Relaxed point defects in Ni3CuSi8 (Pm-3m)

Each is one defect in a periodic cell, named by the atoms that it adds and removes. Nearby atoms may have rearranged, and its site needn't be the most stable one. Unless it was free, the lattice is the bulk crystal's, which may come from another functional.

One interstitial H atom (Cu4HNi12Si32), relaxed in r2SCAN with the lattice free:
49
Lattice="-5.4313 -5.4314 -5.4312 -5.4469 -5.4469 5.4627 -5.4626 5.447 5.4469" pbc="T T T"
Ni -8.138 -5.421 -2.683
Ni -5.447 -2.716 -2.713
Si -9.504 -1.363 -1.36
Si -6.822 -1.367 -1.364
Si -4.061 -1.384 -1.381
Si -9.49 -6.798 -1.344
Si -9.481 -4.05 -1.343
Si -6.805 -4.047 -1.348
Ni -8.145 -2.695 0.029
Cu -5.436 0.003 0.006
Si -12.252 -6.798 1.419
Si -9.5 -6.816 1.409
Si -12.252 -4.05 1.427
Si -9.523 -4.019 1.386
Si -6.805 -4.038 1.4
Si -12.269 -1.363 1.405
Si -9.527 -1.36 1.381
Si -6.81 -1.362 1.403
Si -4.062 -1.362 1.412
Si -9.519 1.387 1.39
Si -6.828 1.39 1.393
Si -4.031 1.368 1.37
Si -1.372 1.363 1.366
Ni -8.19 -5.356 2.719
Ni -8.175 -0.003 2.734
Ni -5.368 2.7 2.703
Ni -13.592 -5.421 2.771
Ni -10.88 -2.695 2.764
Ni -5.433 -2.702 2.755
H -8.018 2.887 2.89
Si -7.031 3.875 3.877
Si -6.822 -4.061 4.087
Si -12.257 -4.047 4.103
Si -9.509 -4.038 4.104
Si -12.273 -1.367 4.087
Si -9.505 -1.362 4.099
Si -6.826 -1.378 4.083
Si -9.516 1.39 4.081
Si -6.843 1.383 4.066
Cu -5.496 5.41 5.413
Ni -13.622 -2.716 5.462
Ni -8.153 -2.702 5.476
Cu -10.903 0.003 5.473
Cu -5.456 0.008 5.453
Ni -8.205 2.7 5.54
Si -12.29 -1.384 6.848
Si -9.497 -1.362 6.847
Si -9.538 1.368 6.877
Si -9.543 1.363 9.537
